Relaxed structures from a DFT study of N at the coincidence interface of Mo(110) with Ta-terminated WC-type TaN(0001)

They can include metastable forms and reference structures, such as a clean host or a free molecule. Learned potentials proposed many of the starting structures, and made any amorphous part.

A slab (Mo90N43Ta56), relaxed in r2SCAN with the first 43 atoms held:
189
Lattice="0 7.7175 0 -13.6428 0 0 0 0 35.09" pbc="T T F"
N -2.921 0.584 13.675
N -5.828 1.098 13.682
N -8.746 1.564 13.696
N -11.68 2.104 13.707
N -0.978 2.755 13.675
N -3.889 3.339 13.678
N -6.8 3.826 13.684
N -9.723 4.302 13.704
N -12.662 4.89 13.697
N -1.952 5.534 13.675
N -4.857 6.083 13.681
N -7.773 6.551 13.688
N -10.701 7.053 13.709
N 0 7.683 13.682
Ta -1.297 1.133 15.141
Ta -12.984 3.204 15.148
Ta -2.275 3.939 15.149
Ta -0.32 6.031 15.143
Ta -11.999 0.39 15.154
Ta -4.219 1.757 15.163
Ta -7.124 2.152 15.162
Ta -10.029 2.562 15.171
Ta -5.192 4.478 15.163
Ta -8.088 4.849 15.164
Ta -11.01 5.319 15.166
Ta -3.247 6.723 15.158
Ta -6.16 7.177 15.162
Ta -9.056 7.554 15.168
Mo -5.319 0.777 17.499
Mo -13.533 0.854 17.535
Mo -8.064 0.914 17.482
Mo -10.793 0.975 17.549
Mo -6.231 3.389 17.485
Mo -0.805 3.413 17.541
Mo -8.98 3.528 17.492
Mo -4.416 5.9 17.528
Mo -7.147 6.01 17.481
Mo -9.89 6.125 17.516
Mo -2.626 0.784 17.587
Mo -3.522 3.332 17.566
Mo -11.696 3.512 17.573
Mo -12.614 6.034 17.56
Mo -1.721 5.962 17.573
N -3.619 4.639 5.501
Ta -2.115 3.854 6.446
Ta -5.306 4.459 6.446
Ta -3.24 6.622 6.449
Ta -11.993 0.526 6.514
Ta -1.278 1.07 6.504
Ta -4.221 1.574 6.501
Ta -7.147 2.195 6.513
Ta -10.05 2.727 6.512
Ta -12.941 3.277 6.51
Ta -8.139 4.951 6.515
Ta -11.015 5.49 6.514
Ta -0.238 6.057 6.507
Ta -6.208 7.183 6.518
Ta -9.092 7.702 6.515
N -2.914 0.511 7.942
N -1.912 5.478 7.943
N -5.842 1.075 7.975
N -8.764 1.623 7.986
N -11.675 2.17 7.984
N -0.938 2.693 7.981
N -3.893 3.253 7.959
N -6.842 3.811 7.99
N -9.734 4.377 7.986
N -12.638 4.927 7.981
N -4.883 6.037 7.952
N -7.798 6.59 7.983
N -10.701 7.134 7.987
N -13.617 7.686 7.977
Ta -12.003 0.508 9.392
Ta -1.284 1.063 9.379
Ta -4.213 1.628 9.37
Ta -7.141 2.168 9.39
Ta -10.06 2.712 9.393
Ta -12.979 3.264 9.387
Ta -2.263 3.822 9.355
Ta -5.188 4.374 9.361
Ta -8.115 4.92 9.392
Ta -11.031 5.468 9.394
Ta -0.309 6.025 9.38
Ta -3.237 6.58 9.359
Ta -6.166 7.133 9.385
Ta -9.087 7.677 9.394
N -2.914 0.529 10.812
N -5.834 1.075 10.824
N -8.758 1.604 10.837
N -11.682 2.154 10.837
N -0.966 2.727 10.817
N -3.887 3.29 10.805
N -6.807 3.824 10.827
N -9.733 4.356 10.839
N -12.658 4.916 10.831
N -1.942 5.489 10.807
N -4.858 6.04 10.81
N -7.783 6.572 10.834
N -10.708 7.112 10.84
N -13.632 7.68 10.824
Ta -12.01 0.488 12.276
Ta -1.294 1.082 12.261
Ta -4.214 1.647 12.261
Ta -7.133 2.166 12.273
Ta -10.059 2.684 12.281
Ta -12.986 3.258 12.271
Ta -2.268 3.849 12.255
Ta -5.186 4.397 12.261
Ta -8.107 4.907 12.275
Ta -11.035 5.441 12.28
Ta -0.319 6.029 12.265
Ta -3.241 6.61 12.257
Ta -6.159 7.142 12.268
Ta -9.083 7.652 12.279
Mo -4.433 2.13 19.747
Mo -9.876 2.178 19.734
Mo -7.155 2.157 19.708
Mo -8.062 4.74 19.711
Mo -5.342 4.709 19.73
Mo -10.789 4.752 19.747
Mo -8.968 7.32 19.721
Mo -6.248 7.291 19.715
Mo -1.693 2.134 19.784
Mo -12.618 2.17 19.781
Mo -13.526 4.731 19.797
Mo -2.605 4.701 19.769
Mo -11.705 7.322 19.761
Mo -3.521 7.272 19.759
Mo -0.787 7.29 19.797
Mo -13.517 0.871 21.991
Mo -10.786 0.879 21.974
Mo -8.065 0.875 21.954
Mo -5.343 0.862 21.962
Mo -2.616 0.866 21.989
Mo -11.693 3.448 21.983
Mo -6.251 3.439 21.956
Mo -3.525 3.434 21.981
Mo -0.79 3.443 21.993
Mo -8.971 3.451 21.959
Mo -12.603 6.017 21.989
Mo -9.879 6.026 21.966
Mo -7.158 6.016 21.953
Mo -4.434 6.005 21.971
Mo -1.705 6.014 21.993
Mo -12.607 2.161 24.213
Mo -9.877 2.161 24.203
Mo -7.152 2.162 24.198
Mo -4.428 2.163 24.204
Mo -1.696 2.161 24.215
Mo -13.517 4.733 24.214
Mo -10.787 4.733 24.208
Mo -8.059 4.735 24.198
Mo -5.337 4.735 24.2
Mo -2.607 4.733 24.213
Mo -11.697 7.306 24.212
Mo -8.968 7.307 24.199
Mo -6.245 7.308 24.199
Mo -3.518 7.307 24.209
Mo -0.785 7.306 24.215
Mo -10.784 0.875 26.447
Mo -8.059 0.877 26.44
Mo -5.336 0.875 26.443
Mo -2.608 0.876 26.449
Mo -11.694 3.448 26.449
Mo -8.967 3.449 26.442
Mo -6.244 3.448 26.441
Mo -3.519 3.448 26.447
Mo -9.875 6.021 26.444
Mo -7.152 6.021 26.439
Mo -4.427 6.02 26.445
Mo -13.517 0.876 26.452
Mo -0.785 3.448 26.452
Mo -12.605 6.021 26.451
Mo -1.697 6.021 26.451
Mo -12.606 2.162 28.574
Mo -9.874 2.16 28.572
Mo -7.149 2.164 28.57
Mo -4.423 2.169 28.573
Mo -1.693 2.168 28.574
Mo -13.516 4.736 28.574
Mo -10.784 4.732 28.573
Mo -8.058 4.734 28.57
Mo -5.332 4.741 28.571
Mo -2.603 4.741 28.574
Mo -11.694 7.305 28.573
Mo -8.966 7.306 28.571
Mo -6.241 7.312 28.57
Mo -3.513 7.314 28.574
Mo -0.783 7.311 28.575

A slab (Mo90N43Ta56), relaxed in r2SCAN with the first 43 atoms held:
189
Lattice="0 7.7175 0 -13.6428 0 0 0 0 35.09" pbc="T T F"
N -2.921 0.584 13.675
N -5.828 1.098 13.682
N -8.746 1.564 13.696
N -11.68 2.104 13.707
N -0.978 2.755 13.675
N -3.889 3.339 13.678
N -6.8 3.826 13.684
N -9.723 4.302 13.704
N -12.662 4.89 13.697
N -1.952 5.534 13.675
N -4.857 6.083 13.681
N -7.773 6.551 13.688
N -10.701 7.053 13.709
N 0 7.683 13.682
Ta -1.297 1.133 15.141
Ta -12.984 3.204 15.148
Ta -2.275 3.939 15.149
Ta -0.32 6.031 15.143
Ta -11.999 0.39 15.154
Ta -4.219 1.757 15.163
Ta -7.124 2.152 15.162
Ta -10.029 2.562 15.171
Ta -5.192 4.478 15.163
Ta -8.088 4.849 15.164
Ta -11.01 5.319 15.166
Ta -3.247 6.723 15.158
Ta -6.16 7.177 15.162
Ta -9.056 7.554 15.168
Mo -5.319 0.777 17.499
Mo -13.533 0.854 17.535
Mo -8.064 0.914 17.482
Mo -10.793 0.975 17.549
Mo -6.231 3.389 17.485
Mo -0.805 3.413 17.541
Mo -8.98 3.528 17.492
Mo -4.416 5.9 17.528
Mo -7.147 6.01 17.481
Mo -9.89 6.125 17.516
Mo -2.626 0.784 17.587
Mo -3.522 3.332 17.566
Mo -11.696 3.512 17.573
Mo -12.614 6.034 17.56
Mo -1.721 5.962 17.573
Ta -12.003 0.514 6.506
Ta -1.284 1.071 6.501
Ta -4.21 1.624 6.5
Ta -7.134 2.17 6.505
Ta -10.056 2.718 6.508
Ta -12.978 3.272 6.505
Ta -2.259 3.829 6.5
Ta -5.185 4.379 6.502
Ta -8.108 4.925 6.506
Ta -11.029 5.474 6.507
Ta -0.309 6.03 6.503
Ta -3.235 6.586 6.5
Ta -6.16 7.134 6.503
Ta -9.082 7.68 6.507
N -2.911 0.523 7.968
N -5.835 1.071 7.971
N -8.758 1.614 7.976
N -11.68 2.165 7.975
N -0.961 2.725 7.97
N -3.886 3.28 7.968
N -6.809 3.824 7.972
N -9.732 4.368 7.977
N -12.655 4.924 7.974
N -1.936 5.484 7.968
N -4.86 6.035 7.969
N -7.784 6.577 7.974
N -10.706 7.125 7.976
N -13.629 7.683 7.971
Ta -12.007 0.506 9.383
Ta -1.288 1.07 9.376
Ta -4.213 1.625 9.376
Ta -7.136 2.166 9.381
Ta -10.059 2.708 9.386
Ta -12.982 3.266 9.381
Ta -2.263 3.829 9.376
Ta -5.187 4.379 9.378
Ta -8.11 4.918 9.383
Ta -11.033 5.465 9.385
Ta -0.314 6.027 9.379
Ta -3.238 6.587 9.376
Ta -6.162 7.132 9.379
Ta -9.085 7.671 9.385
N -2.913 0.534 10.819
N -5.835 1.074 10.823
N -8.758 1.602 10.832
N -11.682 2.153 10.831
N -0.964 2.729 10.821
N -3.887 3.29 10.819
N -6.809 3.822 10.825
N -9.733 4.354 10.833
N -12.657 4.916 10.827
N -1.939 5.491 10.819
N -4.861 6.042 10.821
N -7.783 6.57 10.829
N -10.707 7.11 10.833
N -13.632 7.681 10.823
Ta -12.009 0.488 12.272
Ta -1.292 1.083 12.262
Ta -4.215 1.648 12.265
Ta -7.134 2.165 12.27
Ta -10.059 2.683 12.277
Ta -12.984 3.258 12.269
Ta -2.267 3.85 12.262
Ta -5.188 4.398 12.267
Ta -8.109 4.907 12.272
Ta -11.034 5.44 12.276
Ta -0.317 6.03 12.265
Ta -3.241 6.611 12.264
Ta -6.161 7.142 12.268
Ta -9.084 7.651 12.275
Mo -4.437 2.126 19.745
Mo -9.882 2.173 19.736
Mo -7.157 2.154 19.708
Mo -10.793 4.748 19.746
Mo -8.066 4.736 19.711
Mo -5.342 4.706 19.731
Mo -8.971 7.316 19.718
Mo -6.252 7.286 19.712
Mo -1.696 2.129 19.786
Mo -12.623 2.166 19.779
Mo -13.53 4.727 19.8
Mo -2.608 4.694 19.769
Mo -11.71 7.318 19.761
Mo -3.523 7.268 19.76
Mo -0.791 7.285 19.799
Mo -13.524 0.862 21.994
Mo -10.792 0.873 21.97
Mo -8.072 0.868 21.951
Mo -5.347 0.855 21.961
Mo -2.622 0.858 21.991
Mo -11.701 3.439 21.984
Mo -8.976 3.444 21.956
Mo -6.258 3.432 21.953
Mo -3.529 3.427 21.983
Mo -0.796 3.434 21.996
Mo -12.611 6.007 21.991
Mo -9.888 6.019 21.967
Mo -7.164 6.01 21.951
Mo -4.441 5.995 21.966
Mo -1.712 6.005 21.998
Mo -12.618 2.149 24.219
Mo -9.89 2.148 24.201
Mo -1.704 2.146 24.216
Mo -7.161 2.151 24.194
Mo -4.441 2.156 24.198
Mo -13.523 4.722 24.216
Mo -10.792 4.718 24.203
Mo -8.07 4.722 24.193
Mo -5.344 4.728 24.198
Mo -2.614 4.723 24.22
Mo -11.713 7.292 24.22
Mo -8.978 7.293 24.193
Mo -6.255 7.298 24.193
Mo -3.526 7.302 24.216
Mo -0.793 7.293 24.211
Mo -2.626 0.85 26.424
Mo -10.792 0.858 26.442
Mo -8.072 0.861 26.433
Mo -5.346 0.866 26.439
Mo -8.975 3.433 26.433
Mo -6.259 3.44 26.43
Mo -12.599 6.01 26.427
Mo -9.887 6.001 26.44
Mo -7.161 6.009 26.433
Mo -4.442 6.011 26.438
Mo -13.537 0.856 26.47
Mo -11.705 3.436 26.462
Mo -3.529 3.432 26.458
Mo -0.795 3.432 26.458
Mo -1.696 6.01 26.47
Mo -4.446 2.166 28.55
Mo -12.522 2.082 28.577
Mo -9.876 2.126 28.582
Mo -7.176 2.15 28.568
Mo -10.786 4.706 28.58
Mo -8.065 4.708 28.568
Mo -5.361 4.738 28.582
Mo -2.698 4.783 28.639
Mo -11.7 7.259 28.575
Mo -8.974 7.277 28.567
Mo -6.254 7.299 28.563
Mo -3.519 7.323 28.576
Mo -0.796 7.299 28.565
Mo -1.693 2.194 28.652
Mo -13.544 4.687 28.657
N -1.259 3.773 29.724

A slab (Mo90N43Ta56), relaxed in r2SCAN with the first 43 atoms held:
189
Lattice="0 7.7175 0 -13.6428 0 0 0 0 35.09" pbc="T T F"
N -2.921 0.584 13.675
N -5.828 1.098 13.682
N -8.746 1.564 13.696
N -11.68 2.104 13.707
N -0.978 2.755 13.675
N -3.889 3.339 13.678
N -6.8 3.826 13.684
N -9.723 4.302 13.704
N -12.662 4.89 13.697
N -1.952 5.534 13.675
N -4.857 6.083 13.681
N -7.773 6.551 13.688
N -10.701 7.053 13.709
N 0 7.683 13.682
Ta -1.297 1.133 15.141
Ta -12.984 3.204 15.148
Ta -2.275 3.939 15.149
Ta -0.32 6.031 15.143
Ta -11.999 0.39 15.154
Ta -4.219 1.757 15.163
Ta -7.124 2.152 15.162
Ta -10.029 2.562 15.171
Ta -5.192 4.478 15.163
Ta -8.088 4.849 15.164
Ta -11.01 5.319 15.166
Ta -3.247 6.723 15.158
Ta -6.16 7.177 15.162
Ta -9.056 7.554 15.168
Mo -5.319 0.777 17.499
Mo -13.533 0.854 17.535
Mo -8.064 0.914 17.482
Mo -10.793 0.975 17.549
Mo -6.231 3.389 17.485
Mo -0.805 3.413 17.541
Mo -8.98 3.528 17.492
Mo -4.416 5.9 17.528
Mo -7.147 6.01 17.481
Mo -9.89 6.125 17.516
Mo -2.626 0.784 17.587
Mo -3.522 3.332 17.566
Mo -11.696 3.512 17.573
Mo -12.614 6.034 17.56
Mo -1.721 5.962 17.573
Ta -12.003 0.514 6.506
Ta -1.284 1.071 6.501
Ta -4.21 1.624 6.501
Ta -7.134 2.171 6.505
Ta -10.056 2.718 6.508
Ta -12.978 3.272 6.505
Ta -2.259 3.829 6.5
Ta -5.185 4.379 6.502
Ta -8.108 4.925 6.506
Ta -11.029 5.474 6.508
Ta -0.309 6.03 6.503
Ta -3.235 6.586 6.5
Ta -6.16 7.134 6.503
Ta -9.082 7.68 6.507
N -2.911 0.524 7.968
N -5.835 1.071 7.971
N -8.758 1.614 7.976
N -11.68 2.165 7.976
N -0.961 2.725 7.97
N -3.886 3.28 7.968
N -6.809 3.824 7.973
N -9.732 4.369 7.977
N -12.655 4.924 7.974
N -1.936 5.484 7.969
N -4.86 6.035 7.969
N -7.784 6.577 7.974
N -10.706 7.125 7.977
N -13.629 7.683 7.972
Ta -12.007 0.506 9.383
Ta -1.288 1.07 9.376
Ta -4.213 1.625 9.377
Ta -7.136 2.166 9.381
Ta -10.059 2.708 9.386
Ta -12.982 3.266 9.381
Ta -2.263 3.829 9.376
Ta -5.187 4.379 9.378
Ta -8.111 4.918 9.383
Ta -11.033 5.465 9.385
Ta -0.314 6.027 9.379
Ta -3.238 6.587 9.376
Ta -6.162 7.132 9.38
Ta -9.085 7.671 9.385
N -2.913 0.534 10.819
N -5.835 1.074 10.823
N -8.758 1.602 10.832
N -11.682 2.153 10.831
N -0.964 2.729 10.821
N -3.887 3.29 10.819
N -6.809 3.822 10.826
N -9.733 4.354 10.833
N -12.657 4.916 10.827
N -1.939 5.491 10.819
N -4.861 6.042 10.821
N -7.783 6.57 10.829
N -10.707 7.111 10.833
N -13.632 7.681 10.823
Ta -12.009 0.488 12.272
Ta -1.292 1.083 12.262
Ta -4.215 1.648 12.265
Ta -7.134 2.166 12.27
Ta -10.059 2.683 12.277
Ta -12.984 3.258 12.269
Ta -2.267 3.85 12.262
Ta -5.187 4.398 12.267
Ta -8.109 4.907 12.272
Ta -11.034 5.441 12.276
Ta -0.317 6.03 12.265
Ta -3.241 6.611 12.264
Ta -6.161 7.142 12.268
Ta -9.084 7.651 12.275
Mo -4.435 2.126 19.748
Mo -9.877 2.175 19.734
Mo -7.157 2.153 19.707
Mo -10.793 4.747 19.747
Mo -8.061 4.738 19.713
Mo -5.343 4.704 19.729
Mo -8.971 7.316 19.718
Mo -6.248 7.288 19.716
Mo -1.697 2.13 19.782
Mo -12.623 2.165 19.781
Mo -13.529 4.727 19.796
Mo -2.609 4.697 19.771
Mo -11.707 7.319 19.758
Mo -3.525 7.267 19.759
Mo -0.791 7.286 19.798
Mo -7.163 6.008 21.949
Mo -13.522 0.867 21.987
Mo -10.791 0.873 21.97
Mo -8.067 0.869 21.954
Mo -5.346 0.856 21.964
Mo -2.619 0.858 21.992
Mo -11.696 3.442 21.979
Mo -8.976 3.445 21.956
Mo -6.253 3.433 21.959
Mo -3.527 3.426 21.984
Mo -0.796 3.435 21.993
Mo -12.61 6.01 21.988
Mo -9.883 6.02 21.963
Mo -4.438 5.997 21.976
Mo -1.71 6.006 21.994
Mo -12.617 2.149 24.211
Mo -4.434 2.15 24.205
Mo -9.883 2.151 24.199
Mo -7.162 2.158 24.191
Mo -1.704 2.15 24.22
Mo -13.52 4.719 24.208
Mo -10.795 4.722 24.204
Mo -8.064 4.729 24.195
Mo -5.342 4.727 24.207
Mo -2.61 4.725 24.215
Mo -11.704 7.294 24.205
Mo -8.974 7.298 24.193
Mo -6.25 7.304 24.205
Mo -3.523 7.296 24.205
Mo -0.798 7.293 24.222
Mo -13.52 0.861 26.447
Mo -10.793 0.861 26.44
Mo -8.067 0.87 26.436
Mo -5.35 0.851 26.416
Mo -11.698 3.434 26.44
Mo -8.979 3.443 26.431
Mo -12.613 6.002 26.446
Mo -9.881 6.011 26.437
Mo -7.162 6.013 26.432
Mo -1.686 6.012 26.426
Mo -2.624 0.859 26.466
Mo -6.251 3.433 26.451
Mo -3.524 3.435 26.452
Mo -0.792 3.438 26.464
Mo -4.423 6.011 26.464
Mo -7.168 2.163 28.547
Mo -12.605 2.129 28.583
Mo -9.896 2.148 28.57
Mo -1.607 2.089 28.579
Mo -4.419 2.195 28.648
Mo -13.516 4.712 28.581
Mo -10.787 4.708 28.569
Mo -8.083 4.733 28.58
Mo -5.422 4.783 28.634
Mo -11.698 7.279 28.568
Mo -8.975 7.296 28.564
Mo -6.245 7.323 28.571
Mo -3.523 7.303 28.563
Mo -0.785 7.267 28.576
Mo -2.627 4.693 28.654
N -3.982 3.77 29.721

A slab (Mo90N43Ta56), relaxed in r2SCAN with the first 43 atoms held:
189
Lattice="0 7.7175 0 -13.6428 0 0 0 0 35.09" pbc="T T F"
N -2.921 0.584 13.675
N -5.828 1.098 13.682
N -8.746 1.564 13.696
N -11.68 2.104 13.707
N -0.978 2.755 13.675
N -3.889 3.339 13.678
N -6.8 3.826 13.684
N -9.723 4.302 13.704
N -12.662 4.89 13.697
N -1.952 5.534 13.675
N -4.857 6.083 13.681
N -7.773 6.551 13.688
N -10.701 7.053 13.709
N 0 7.683 13.682
Ta -1.297 1.133 15.141
Ta -12.984 3.204 15.148
Ta -2.275 3.939 15.149
Ta -0.32 6.031 15.143
Ta -11.999 0.39 15.154
Ta -4.219 1.757 15.163
Ta -7.124 2.152 15.162
Ta -10.029 2.562 15.171
Ta -5.192 4.478 15.163
Ta -8.088 4.849 15.164
Ta -11.01 5.319 15.166
Ta -3.247 6.723 15.158
Ta -6.16 7.177 15.162
Ta -9.056 7.554 15.168
Mo -5.319 0.777 17.499
Mo -13.533 0.854 17.535
Mo -8.064 0.914 17.482
Mo -10.793 0.975 17.549
Mo -6.231 3.389 17.485
Mo -0.805 3.413 17.541
Mo -8.98 3.528 17.492
Mo -4.416 5.9 17.528
Mo -7.147 6.01 17.481
Mo -9.89 6.125 17.516
Mo -2.626 0.784 17.587
Mo -3.522 3.332 17.566
Mo -11.696 3.512 17.573
Mo -12.614 6.034 17.56
Mo -1.721 5.962 17.573
Ta -12.003 0.514 6.506
Ta -1.284 1.071 6.501
Ta -4.21 1.624 6.5
Ta -7.134 2.17 6.505
Ta -10.056 2.718 6.508
Ta -12.978 3.272 6.504
Ta -2.259 3.829 6.5
Ta -5.185 4.379 6.502
Ta -8.108 4.925 6.506
Ta -11.029 5.474 6.507
Ta -0.309 6.03 6.503
Ta -3.235 6.586 6.5
Ta -6.16 7.134 6.503
Ta -9.082 7.68 6.507
N -2.911 0.523 7.968
N -5.835 1.071 7.971
N -8.758 1.614 7.976
N -11.68 2.165 7.975
N -0.961 2.725 7.97
N -3.886 3.28 7.968
N -6.809 3.824 7.972
N -9.732 4.368 7.977
N -12.655 4.924 7.974
N -1.936 5.484 7.968
N -4.86 6.035 7.969
N -7.784 6.577 7.974
N -10.706 7.125 7.976
N -13.629 7.683 7.971
Ta -12.007 0.506 9.383
Ta -1.288 1.07 9.376
Ta -4.213 1.625 9.376
Ta -7.136 2.166 9.381
Ta -10.059 2.708 9.386
Ta -12.982 3.266 9.381
Ta -2.263 3.829 9.376
Ta -5.187 4.379 9.378
Ta -8.11 4.918 9.383
Ta -11.033 5.465 9.385
Ta -0.314 6.027 9.379
Ta -3.238 6.587 9.376
Ta -6.162 7.132 9.379
Ta -9.085 7.671 9.385
N -2.913 0.534 10.819
N -5.835 1.074 10.823
N -8.758 1.602 10.832
N -11.682 2.153 10.831
N -0.964 2.729 10.821
N -3.887 3.29 10.819
N -6.809 3.822 10.825
N -9.733 4.354 10.833
N -12.657 4.916 10.827
N -1.939 5.491 10.819
N -4.861 6.042 10.821
N -7.783 6.57 10.829
N -10.707 7.11 10.833
N -13.632 7.681 10.823
Ta -12.009 0.488 12.272
Ta -1.292 1.083 12.262
Ta -4.215 1.648 12.265
Ta -7.134 2.166 12.27
Ta -10.059 2.683 12.277
Ta -12.984 3.258 12.269
Ta -2.267 3.85 12.262
Ta -5.188 4.398 12.267
Ta -8.109 4.907 12.272
Ta -11.034 5.44 12.276
Ta -0.317 6.03 12.265
Ta -3.241 6.611 12.264
Ta -6.161 7.142 12.268
Ta -9.084 7.651 12.275
Mo -4.433 2.129 19.748
Mo -9.876 2.177 19.731
Mo -7.157 2.155 19.706
Mo -10.793 4.749 19.748
Mo -8.062 4.74 19.711
Mo -5.343 4.707 19.728
Mo -8.971 7.318 19.721
Mo -6.247 7.29 19.716
Mo -1.696 2.132 19.785
Mo -12.621 2.168 19.78
Mo -13.529 4.729 19.796
Mo -2.607 4.698 19.771
Mo -11.708 7.321 19.76
Mo -3.522 7.268 19.758
Mo -0.79 7.29 19.8
Mo -13.521 0.866 21.993
Mo -10.792 0.877 21.975
Mo -8.067 0.874 21.952
Mo -5.346 0.858 21.957
Mo -2.619 0.862 21.995
Mo -11.696 3.447 21.978
Mo -8.975 3.449 21.955
Mo -6.252 3.437 21.955
Mo -3.527 3.431 21.983
Mo -0.793 3.439 21.995
Mo -12.608 6.013 21.989
Mo -9.88 6.023 21.962
Mo -7.162 6.014 21.95
Mo -4.434 6.003 21.973
Mo -1.706 6.01 21.996
Mo -12.618 2.154 24.221
Mo -9.882 2.155 24.197
Mo -7.157 2.16 24.192
Mo -4.431 2.165 24.211
Mo -1.699 2.156 24.211
Mo -13.523 4.728 24.22
Mo -10.795 4.727 24.206
Mo -8.063 4.73 24.193
Mo -5.345 4.736 24.194
Mo -2.61 4.726 24.214
Mo -11.697 7.297 24.206
Mo -8.974 7.301 24.195
Mo -6.247 7.307 24.196
Mo -3.52 7.304 24.216
Mo -0.786 7.302 24.217
Mo -13.504 0.873 26.428
Mo -10.79 0.864 26.442
Mo -8.063 0.873 26.433
Mo -5.344 0.874 26.435
Mo -11.695 3.439 26.444
Mo -8.974 3.442 26.435
Mo -6.248 3.448 26.437
Mo -3.53 3.431 26.421
Mo -9.877 6.013 26.435
Mo -7.161 6.022 26.428
Mo -2.601 0.874 26.468
Mo -0.799 3.437 26.469
Mo -12.609 6.017 26.464
Mo -4.431 6.012 26.456
Mo -1.7 6.014 26.457
Mo -5.349 4.747 28.548
Mo -12.604 2.125 28.576
Mo -9.876 2.141 28.567
Mo -7.156 2.162 28.562
Mo -4.423 2.187 28.575
Mo -1.7 2.165 28.565
Mo -13.425 4.665 28.577
Mo -10.779 4.707 28.583
Mo -8.078 4.73 28.568
Mo -11.691 7.289 28.58
Mo -8.967 7.288 28.568
Mo -6.264 7.318 28.58
Mo -3.601 7.365 28.638
Mo -2.597 4.776 28.652
Mo -0.804 7.27 28.657
N -2.163 6.355 29.722
